Relaxed structures: HfS2 on ZrSeS

In the stack, the two sheets are strained by up to about 3% to share a cell.

The stack (Hf7S21Se7Zr7), relaxed in r2SCAN+rVV10:
42
Lattice="9.7432 0 0 -4.8716 8.4379 0 0 0 23.2012" pbc="T T F"
Se 2.088 0.401 6.977
Se 8.352 1.607 6.977
Se 4.872 2.812 6.975
Se 1.392 4.017 6.977
Se -2.089 5.224 6.977
Se 4.176 6.429 6.977
Se 0.696 7.635 6.977
Zr 0 0 8.62
Zr 6.263 1.205 8.618
Zr 2.783 2.411 8.618
Zr -0.697 3.616 8.618
Zr 5.568 4.822 8.619
Zr 2.089 6.027 8.618
Zr -1.392 7.234 8.619
S 4.175 0.804 10.035
S 0.699 2.008 10.03
S 6.96 3.212 10.032
S 3.481 4.423 10.029
S -0.002 5.624 10.02
S -3.481 6.831 10.036
S 2.783 8.037 10.034
S 5.88 0.974 13.348
S 6.574 4.591 13.349
S 3.792 6.999 13.349
S -2.474 8.207 13.347
S -0.39 2.18 13.353
S 3.091 3.382 13.353
S 0.312 5.797 13.362
Hf 0.31 0.17 14.763
Hf 3.79 1.375 14.763
Hf 7.269 2.581 14.763
Hf 1.006 3.786 14.763
Hf 4.486 4.992 14.763
Hf -1.779 6.197 14.763
Hf 1.702 7.403 14.763
S 7.966 0.571 16.176
S 1.702 1.777 16.176
S 5.181 2.983 16.176
S -1.083 4.188 16.174
S 2.399 5.394 16.175
S 5.879 6.599 16.176
S -0.385 7.805 16.176
